Relaxed structures from a DFT study of the reaction GeH3* → GeH2* + H* (decomposition of an adsorbed fragment; the group's H moves to a surface Si atom that is three or more bonds from its site, and its Ge atom bonds to a surface Si atom that is two bonds from its site) at the two atoms of one dimer (Si-GeH3 and Si-H) on otherwise clean Si(001)-2×1, strained by +1.5% in its plane

They can include metastable forms and reference structures, such as a clean host or a free molecule. Learned potentials proposed many of the starting structures, and made any amorphous part.

A slab (GeH36Si112), relaxed in r2SCAN+rVV10 with the first 64 atoms held:
149
Lattice="15.6054 0 0 0 15.6054 0 0 0 25" pbc="T T F"
H 1.951 0.807 6
H 5.852 0.807 6
H 9.753 0.807 6
H 13.655 0.807 6
H 1.951 3.094 6
H 5.852 3.094 6
H 9.753 3.094 6
H 13.655 3.094 6
H 1.951 4.708 6
H 5.852 4.708 6
H 9.753 4.708 6
H 13.655 4.708 6
H 1.951 6.996 6
H 5.852 6.996 6
H 9.753 6.996 6
H 13.655 6.996 6
H 1.951 8.61 6
H 5.852 8.61 6
H 9.753 8.61 6
H 13.655 8.61 6
H 1.951 10.897 6
H 5.852 10.897 6
H 9.753 10.897 6
H 13.655 10.897 6
H 1.951 12.511 6
H 5.852 12.511 6
H 9.753 12.511 6
H 13.655 12.511 6
H 1.951 14.798 6
H 5.852 14.798 6
H 9.753 14.798 6
H 13.655 14.798 6
Si 1.951 1.951 6.955
Si 5.852 1.951 6.955
Si 9.753 1.951 6.955
Si 13.655 1.951 6.955
Si 1.951 5.852 6.955
Si 5.852 5.852 6.955
Si 9.753 5.852 6.955
Si 13.655 5.852 6.955
Si 1.951 9.753 6.955
Si 5.852 9.753 6.955
Si 9.753 9.753 6.955
Si 13.655 9.753 6.955
Si 1.951 13.655 6.955
Si 5.852 13.655 6.955
Si 9.753 13.655 6.955
Si 13.655 13.655 6.955
Si 0 1.951 8.3
Si 3.901 1.951 8.3
Si 7.803 1.951 8.3
Si 11.704 1.951 8.3
Si 0 5.852 8.3
Si 3.901 5.852 8.3
Si 7.803 5.852 8.3
Si 11.704 5.852 8.3
Si 0 9.753 8.3
Si 3.901 9.753 8.3
Si 7.803 9.753 8.3
Si 11.704 9.753 8.3
Si 0 13.655 8.3
Si 3.901 13.655 8.3
Si 7.803 13.655 8.3
Si 11.704 13.655 8.3
Si 3.964 0 9.638
Si 7.788 0 9.644
Si 11.767 0 9.639
Si 15.589 0 9.646
Si 3.92 3.901 9.645
Si 7.747 3.903 9.646
Si 11.718 3.9 9.645
Si 15.545 3.9 9.637
Si 3.963 7.803 9.638
Si 7.778 7.803 9.638
Si 11.761 7.803 9.637
Si 15.59 7.803 9.644
Si 3.92 11.704 9.644
Si 7.747 11.703 9.646
Si 11.719 11.705 9.645
Si 15.545 11.706 9.637
Si 1.985 0 10.88
Si 9.788 0 10.88
Si 1.919 3.901 10.878
Si 9.728 3.905 10.897
Si 1.984 7.803 10.881
Si 9.775 7.803 10.868
Si 1.919 11.704 10.878
Si 9.728 11.701 10.897
Si 5.878 0 11.087
Si 13.68 0 11.093
Si 5.827 3.904 11.092
Si 13.63 3.894 11.082
Si 5.873 7.803 11.088
Si 13.678 7.803 11.083
Si 5.827 11.701 11.092
Si 13.63 11.711 11.083
Si 9.754 1.945 12.195
Si 1.949 1.951 12.188
Si 1.95 5.851 12.186
Si 9.725 5.864 12.181
Si 9.725 9.742 12.181
Si 1.95 9.755 12.187
Si 1.949 13.654 12.187
Si 9.755 13.66 12.195
Si 5.846 1.949 12.485
Si 13.652 1.95 12.493
Si 13.664 5.847 12.472
Si 5.856 5.854 12.489
Si 5.855 9.751 12.489
Si 13.665 9.759 12.472
Si 5.846 13.657 12.485
Si 13.653 13.655 12.494
Si 3.781 1.849 13.717
Si 11.585 1.836 13.728
Si 7.911 2.041 13.715
Si 0.117 2.054 13.717
Si 0.118 5.744 13.714
Si 7.931 5.814 13.703
Si 11.586 5.892 13.674
Si 3.785 5.957 13.712
Si 3.785 9.649 13.712
Si 11.586 9.714 13.674
Si 7.93 9.791 13.703
Si 0.118 9.861 13.714
Si 0.119 13.55 13.717
Si 7.911 13.564 13.715
Si 3.781 13.758 13.716
Si 11.585 13.769 13.729
Si 1.002 0 14.439
Si 2.905 3.904 14.442
Si 10.668 3.872 14.433
Si 0.993 7.803 14.434
Si 2.899 11.703 14.438
Si 10.668 11.733 14.435
Si 8.801 -0.001 14.454
Si 8.482 7.803 14.883
Si 10.889 7.803 14.896
Si 3.228 0.001 15.135
Si 0.675 3.901 15.133
Si 8.452 3.921 15.071
Si 3.217 7.803 15.125
Si 0.671 11.705 15.14
Si 8.451 11.684 15.07
Si 11.031 0 15.151
H 11.437 7.804 16.284
Ge 7.718 7.803 17.133
H 6.192 7.838 17.158
H 8.198 6.544 17.847
H 8.255 9.027 17.869

A slab (GeH36Si112), relaxed in r2SCAN+rVV10 with the first 64 atoms held:
149
Lattice="15.6054 0 0 0 15.6054 0 0 0 25" pbc="T T F"
H 1.951 0.807 6
H 5.852 0.807 6
H 9.753 0.807 6
H 13.655 0.807 6
H 1.951 3.094 6
H 5.852 3.094 6
H 9.753 3.094 6
H 13.655 3.094 6
H 1.951 4.708 6
H 5.852 4.708 6
H 9.753 4.708 6
H 13.655 4.708 6
H 1.951 6.996 6
H 5.852 6.996 6
H 9.753 6.996 6
H 13.655 6.996 6
H 1.951 8.61 6
H 5.852 8.61 6
H 9.753 8.61 6
H 13.655 8.61 6
H 1.951 10.897 6
H 5.852 10.897 6
H 9.753 10.897 6
H 13.655 10.897 6
H 1.951 12.511 6
H 5.852 12.511 6
H 9.753 12.511 6
H 13.655 12.511 6
H 1.951 14.798 6
H 5.852 14.798 6
H 9.753 14.798 6
H 13.655 14.798 6
Si 1.951 1.951 6.955
Si 5.852 1.951 6.955
Si 9.753 1.951 6.955
Si 13.655 1.951 6.955
Si 1.951 5.852 6.955
Si 5.852 5.852 6.955
Si 9.753 5.852 6.955
Si 13.655 5.852 6.955
Si 1.951 9.753 6.955
Si 5.852 9.753 6.955
Si 9.753 9.753 6.955
Si 13.655 9.753 6.955
Si 1.951 13.655 6.955
Si 5.852 13.655 6.955
Si 9.753 13.655 6.955
Si 13.655 13.655 6.955
Si 0 1.951 8.3
Si 3.901 1.951 8.3
Si 7.803 1.951 8.3
Si 11.704 1.951 8.3
Si 0 5.852 8.3
Si 3.901 5.852 8.3
Si 7.803 5.852 8.3
Si 11.704 5.852 8.3
Si 0 9.753 8.3
Si 3.901 9.753 8.3
Si 7.803 9.753 8.3
Si 11.704 9.753 8.3
Si 0 13.655 8.3
Si 3.901 13.655 8.3
Si 7.803 13.655 8.3
Si 11.704 13.655 8.3
Si 3.965 0 9.638
Si 7.789 0 9.644
Si 11.768 0 9.639
Si 15.589 0 9.646
Si 3.919 3.901 9.645
Si 7.747 3.903 9.646
Si 11.718 3.9 9.645
Si 15.544 3.9 9.637
Si 3.963 7.803 9.637
Si 7.778 7.803 9.637
Si 11.762 7.803 9.636
Si 15.591 7.803 9.644
Si 3.92 11.704 9.645
Si 7.746 11.703 9.646
Si 11.718 11.706 9.645
Si 15.544 11.706 9.637
Si 1.985 0 10.879
Si 9.789 0 10.879
Si 1.918 3.901 10.879
Si 9.727 3.905 10.897
Si 1.985 7.803 10.88
Si 9.776 7.803 10.867
Si 1.918 11.704 10.878
Si 9.728 11.701 10.896
Si 5.878 0 11.087
Si 13.68 0 11.093
Si 5.827 3.904 11.093
Si 13.629 3.895 11.083
Si 5.873 7.803 11.088
Si 13.678 7.803 11.083
Si 5.827 11.702 11.093
Si 13.629 11.711 11.083
Si 9.755 1.945 12.195
Si 1.949 1.951 12.187
Si 1.95 5.851 12.187
Si 9.724 5.865 12.18
Si 9.725 9.742 12.18
Si 1.951 9.754 12.188
Si 1.949 13.654 12.186
Si 9.755 13.661 12.194
Si 5.847 1.949 12.486
Si 13.651 1.951 12.493
Si 13.663 5.847 12.473
Si 5.856 5.854 12.49
Si 5.857 9.751 12.489
Si 13.663 9.759 12.473
Si 5.847 13.657 12.486
Si 13.651 13.655 12.494
Si 3.781 1.847 13.717
Si 11.584 1.834 13.73
Si 7.913 2.043 13.715
Si 0.117 2.056 13.717
Si 0.117 5.744 13.714
Si 7.932 5.813 13.703
Si 11.584 5.893 13.674
Si 3.786 5.956 13.714
Si 3.786 9.65 13.714
Si 11.584 9.713 13.674
Si 7.932 9.793 13.703
Si 0.117 9.861 13.714
Si 0.118 13.549 13.716
Si 7.913 13.562 13.715
Si 3.78 13.759 13.716
Si 11.584 13.772 13.73
Si 0.997 0 14.44
Si 2.899 3.903 14.438
Si 10.666 3.872 14.431
Si 0.992 7.802 14.434
Si 2.9 11.703 14.439
Si 10.664 11.734 14.431
Si 8.803 0 14.452
Si 8.48 7.803 14.883
Si 10.886 7.803 14.9
Si 3.223 0 15.135
Si 0.672 3.901 15.14
Si 8.452 3.921 15.076
Si 3.217 7.803 15.126
Si 0.672 11.705 15.139
Si 8.45 11.684 15.078
Si 11.031 0 15.157
H 11.437 7.804 16.286
Ge 7.66 7.81 17.113
H 6.133 7.859 17.075
H 8.097 6.548 17.848
H 8.176 9.031 17.868

A slab (GeH36Si112), relaxed in r2SCAN+rVV10 with the first 64 atoms held:
149
Lattice="15.6054 0 0 0 15.6054 0 0 0 25" pbc="T T F"
H 1.951 0.807 6
H 5.852 0.807 6
H 9.753 0.807 6
H 13.655 0.807 6
H 1.951 3.094 6
H 5.852 3.094 6
H 9.753 3.094 6
H 13.655 3.094 6
H 1.951 4.708 6
H 5.852 4.708 6
H 9.753 4.708 6
H 13.655 4.708 6
H 1.951 6.996 6
H 5.852 6.996 6
H 9.753 6.996 6
H 13.655 6.996 6
H 1.951 8.61 6
H 5.852 8.61 6
H 9.753 8.61 6
H 13.655 8.61 6
H 1.951 10.897 6
H 5.852 10.897 6
H 9.753 10.897 6
H 13.655 10.897 6
H 1.951 12.511 6
H 5.852 12.511 6
H 9.753 12.511 6
H 13.655 12.511 6
H 1.951 14.798 6
H 5.852 14.798 6
H 9.753 14.798 6
H 13.655 14.798 6
Si 1.951 1.951 6.955
Si 5.852 1.951 6.955
Si 9.753 1.951 6.955
Si 13.655 1.951 6.955
Si 1.951 5.852 6.955
Si 5.852 5.852 6.955
Si 9.753 5.852 6.955
Si 13.655 5.852 6.955
Si 1.951 9.753 6.955
Si 5.852 9.753 6.955
Si 9.753 9.753 6.955
Si 13.655 9.753 6.955
Si 1.951 13.655 6.955
Si 5.852 13.655 6.955
Si 9.753 13.655 6.955
Si 13.655 13.655 6.955
Si 0 1.951 8.3
Si 3.901 1.951 8.3
Si 7.803 1.951 8.3
Si 11.704 1.951 8.3
Si 0 5.852 8.3
Si 3.901 5.852 8.3
Si 7.803 5.852 8.3
Si 11.704 5.852 8.3
Si 0 9.753 8.3
Si 3.901 9.753 8.3
Si 7.803 9.753 8.3
Si 11.704 9.753 8.3
Si 0 13.655 8.3
Si 3.901 13.655 8.3
Si 7.803 13.655 8.3
Si 11.704 13.655 8.3
Si 3.93 0.004 9.647
Si 7.764 0.006 9.645
Si 15.557 0 9.65
Si 3.93 3.897 9.635
Si 7.771 3.899 9.637
Si 11.765 3.889 9.617
Si 15.575 3.899 9.634
Si 3.943 7.809 9.622
Si 7.77 7.805 9.627
Si 11.764 7.817 9.627
Si 15.585 7.807 9.648
Si 15.557 11.702 9.644
Si 11.717 0.008 9.667
Si 3.935 11.697 9.655
Si 7.774 11.698 9.659
Si 11.724 11.695 9.657
Si 9.785 3.873 10.84
Si 9.769 7.834 10.839
Si 1.943 -0.001 10.897
Si 9.72 0.03 10.936
Si 1.948 3.914 10.889
Si 1.981 7.805 10.884
Si 1.936 11.691 10.892
Si 9.745 11.678 10.941
Si 5.848 7.816 11.05
Si 5.85 0.011 11.085
Si 13.639 -0.001 11.107
Si 5.841 3.89 11.064
Si 13.665 3.896 11.066
Si 13.669 7.814 11.086
Si 5.857 11.688 11.106
Si 13.641 11.701 11.093
Si 9.855 5.854 12.028
Si 1.896 1.959 12.191
Si 1.971 5.861 12.194
Si 1.942 9.744 12.201
Si 1.892 13.646 12.194
Si 9.731 13.659 12.215
Si 9.699 1.998 12.251
Si 9.732 9.709 12.256
Si 13.682 5.848 12.446
Si 5.832 5.86 12.403
Si 5.883 1.961 12.497
Si 13.662 1.966 12.488
Si 5.842 9.724 12.508
Si 13.627 9.754 12.501
Si 13.648 13.645 12.502
Si 5.867 13.662 12.472
Si 7.99 5.846 13.373
Si 11.604 5.856 13.612
Si 0.116 1.983 13.732
Si 3.797 1.971 13.672
Si 11.587 2.025 13.708
Si 0.12 5.766 13.697
Si 3.811 5.977 13.727
Si 3.775 9.62 13.734
Si 0.093 9.842 13.716
Si 11.553 9.766 13.747
Si 0.109 13.63 13.733
Si 3.794 13.637 13.675
Si 11.573 13.565 13.726
Si 7.907 13.755 13.74
Si 7.908 1.982 13.829
Si 7.877 9.613 13.81
Si 2.761 0.003 14.394
Si 2.837 3.97 14.412
Si 0.998 7.805 14.437
Si 2.828 11.639 14.42
Si 10.669 0.004 14.458
Si 8.776 11.687 14.477
Si 10.916 3.98 14.869
Si 8.513 4.101 14.865
Si 8.573 7.556 14.883
Si 10.975 7.75 14.868
Si 0.566 0.004 14.979
Si 8.458 0.03 15.102
Si 0.631 3.9 15.079
Si 0.623 11.716 15.08
Si 10.994 11.682 15.054
Si 3.229 7.795 15.16
H 11.452 4.013 16.262
H 11.489 7.672 16.268
Ge 7.832 5.837 16.492
H 6.294 5.866 16.518
H 8.337 5.832 17.943

A slab (GeH36Si112), relaxed in r2SCAN+rVV10 with the first 64 atoms held:
149
Lattice="15.6054 0 0 0 15.6054 0 0 0 25" pbc="T T F"
H 1.951 0.807 6
H 5.852 0.807 6
H 9.753 0.807 6
H 13.655 0.807 6
H 1.951 3.094 6
H 5.852 3.094 6
H 9.753 3.094 6
H 13.655 3.094 6
H 1.951 4.708 6
H 5.852 4.708 6
H 9.753 4.708 6
H 13.655 4.708 6
H 1.951 6.996 6
H 5.852 6.996 6
H 9.753 6.996 6
H 13.655 6.996 6
H 1.951 8.61 6
H 5.852 8.61 6
H 9.753 8.61 6
H 13.655 8.61 6
H 1.951 10.897 6
H 5.852 10.897 6
H 9.753 10.897 6
H 13.655 10.897 6
H 1.951 12.511 6
H 5.852 12.511 6
H 9.753 12.511 6
H 13.655 12.511 6
H 1.951 14.798 6
H 5.852 14.798 6
H 9.753 14.798 6
H 13.655 14.798 6
Si 1.951 1.951 6.955
Si 5.852 1.951 6.955
Si 9.753 1.951 6.955
Si 13.655 1.951 6.955
Si 1.951 5.852 6.955
Si 5.852 5.852 6.955
Si 9.753 5.852 6.955
Si 13.655 5.852 6.955
Si 1.951 9.753 6.955
Si 5.852 9.753 6.955
Si 9.753 9.753 6.955
Si 13.655 9.753 6.955
Si 1.951 13.655 6.955
Si 5.852 13.655 6.955
Si 9.753 13.655 6.955
Si 13.655 13.655 6.955
Si 0 1.951 8.3
Si 3.901 1.951 8.3
Si 7.803 1.951 8.3
Si 11.704 1.951 8.3
Si 0 5.852 8.3
Si 3.901 5.852 8.3
Si 7.803 5.852 8.3
Si 11.704 5.852 8.3
Si 0 9.753 8.3
Si 3.901 9.753 8.3
Si 7.803 9.753 8.3
Si 11.704 9.753 8.3
Si 0 13.655 8.3
Si 3.901 13.655 8.3
Si 7.803 13.655 8.3
Si 11.704 13.655 8.3
Si 3.963 0.002 9.645
Si 3.914 3.895 9.636
Si 7.751 3.899 9.633
Si 11.746 3.887 9.623
Si 15.553 3.898 9.633
Si 3.956 7.811 9.626
Si 7.783 7.807 9.633
Si 11.778 7.815 9.623
Si 15.595 7.805 9.641
Si 15.539 11.704 9.639
Si 7.785 0.004 9.654
Si 11.738 0.009 9.664
Si 15.577 0.001 9.65
Si 3.923 11.701 9.654
Si 7.747 11.698 9.655
Si 11.7 11.696 9.661
Si 9.755 3.87 10.84
Si 9.794 7.831 10.84
Si 1.977 0 10.879
Si 9.755 0.027 10.94
Si 1.922 3.9 10.88
Si 1.987 7.805 10.878
Si 1.915 11.705 10.88
Si 9.709 11.673 10.938
Si 5.88 0.004 11.103
Si 13.664 0.007 11.105
Si 5.823 3.887 11.065
Si 13.645 3.891 11.075
Si 5.863 7.825 11.061
Si 13.687 7.806 11.079
Si 5.834 11.693 11.113
Si 13.621 11.706 11.089
Si 9.856 5.85 12.028
Si 1.944 1.95 12.188
Si 1.969 5.853 12.185
Si 1.945 9.755 12.188
Si 1.944 13.655 12.188
Si 9.733 13.652 12.215
Si 9.736 1.995 12.256
Si 9.698 9.705 12.254
Si 5.834 5.859 12.399
Si 5.846 1.963 12.506
Si 13.636 1.961 12.507
Si 13.69 5.846 12.453
Si 5.86 9.735 12.523
Si 13.657 9.752 12.482
Si 5.845 13.655 12.501
Si 13.645 13.653 12.496
Si 7.991 5.864 13.373
Si 11.606 5.843 13.611
Si 3.773 1.845 13.716
Si 11.557 1.941 13.747
Si 0.112 2.062 13.717
Si 0.134 5.747 13.703
Si 3.809 5.958 13.71
Si 3.776 9.646 13.716
Si 11.587 9.682 13.712
Si 0.115 9.858 13.72
Si 0.112 13.551 13.718
Si 7.906 13.559 13.74
Si 11.574 13.745 13.729
Si 3.773 13.759 13.72
Si 7.88 2.082 13.81
Si 7.904 9.716 13.83
Si 0.991 0.004 14.441
Si 2.911 3.908 14.432
Si 1.002 7.802 14.438
Si 2.895 11.701 14.443
Si 8.792 0.014 14.48
Si 10.667 11.702 14.46
Si 10.97 3.953 14.869
Si 8.568 4.146 14.879
Si 8.522 7.603 14.868
Si 10.925 7.72 14.869
Si 3.218 0.001 15.14
Si 11.011 0.026 15.062
Si 0.685 3.909 15.133
Si 3.232 7.799 15.133
Si 0.667 11.705 15.14
Si 8.458 11.674 15.094
H 11.483 4.033 16.269
H 11.467 7.689 16.26
H 6.299 5.85 16.525
Ge 7.837 5.866 16.493
H 8.349 5.866 17.941
